Relaxed surfaces of Ta2GaC (P63/mmc)

Miller indices refer to the conventional cell with roughly a = 3.1 Å, c = 13.6 Å. A slab's termination, or an adsorbate's site, needn't be the most stable one. Unless it was free, the lattice is the bulk crystal's, which may come from another functional.

A (0001) slab with H2O added as an adsorbate (C6Ga6H2OTa12), relaxed in r2SCAN with the first 15 atoms held:
27
Lattice="0 5.378 0 -4.6575 2.689 0 0 0 26.3119" pbc="T T F"
Ga -1.553 0.896 6.161
Ga -3.105 3.585 6.161
Ga 0 3.585 6.161
Ta -3.105 1.793 8.367
Ta 0 1.793 8.367
Ta -1.553 4.482 8.367
C 0 0 9.593
C -1.553 2.689 9.593
C -3.105 5.378 9.593
Ta -1.553 0.896 10.826
Ta -3.105 3.585 10.826
Ta 0 3.585 10.826
Ga -3.105 1.793 12.986
Ga 0 1.793 12.986
Ga -1.553 4.482 12.986
Ta -1.559 0.902 15.15
Ta -3.104 3.577 15.15
Ta -4.654 6.277 15.149
C -4.645 2.686 16.387
C -1.567 2.681 16.401
C -3.103 5.392 16.386
Ta -4.648 4.481 17.541
Ta -1.55 4.492 17.54
Ta -3.116 7.165 17.645
O -2.987 1.854 19.939
H -2.119 1.429 20.058
H -2.845 2.808 20.071

A (0001) slab with H2O added as an adsorbate (C6Ga6H2OTa12), relaxed in r2SCAN with the first 15 atoms held:
27
Lattice="0 5.378 0 -4.6575 2.689 0 0 0 26.3119" pbc="T T F"
Ta -3.105 1.793 6.233
Ta 0 1.793 6.233
Ta -1.553 4.482 6.233
C 0 0 7.406
C -1.553 2.689 7.406
C -3.105 5.378 7.406
Ta -1.553 0.896 8.654
Ta -3.105 3.585 8.654
Ta 0 3.585 8.654
Ga -3.105 1.793 10.826
Ga 0 1.793 10.826
Ga -1.553 4.482 10.826
Ta -1.553 0.896 12.986
Ta -3.105 3.585 12.986
Ta 0 3.585 12.986
C -4.654 2.699 14.23
C -1.553 2.685 14.211
C -3.113 5.373 14.23
Ta -1.546 4.473 15.43
Ta -3.102 7.164 15.446
Ta -0.03 1.812 15.482
Ga -3.163 3.641 17.522
Ga -1.503 6.115 17.647
Ga -4.541 6.392 17.74
O -2.763 3.422 19.522
H -1.792 3.583 19.57
H -2.895 2.465 19.679
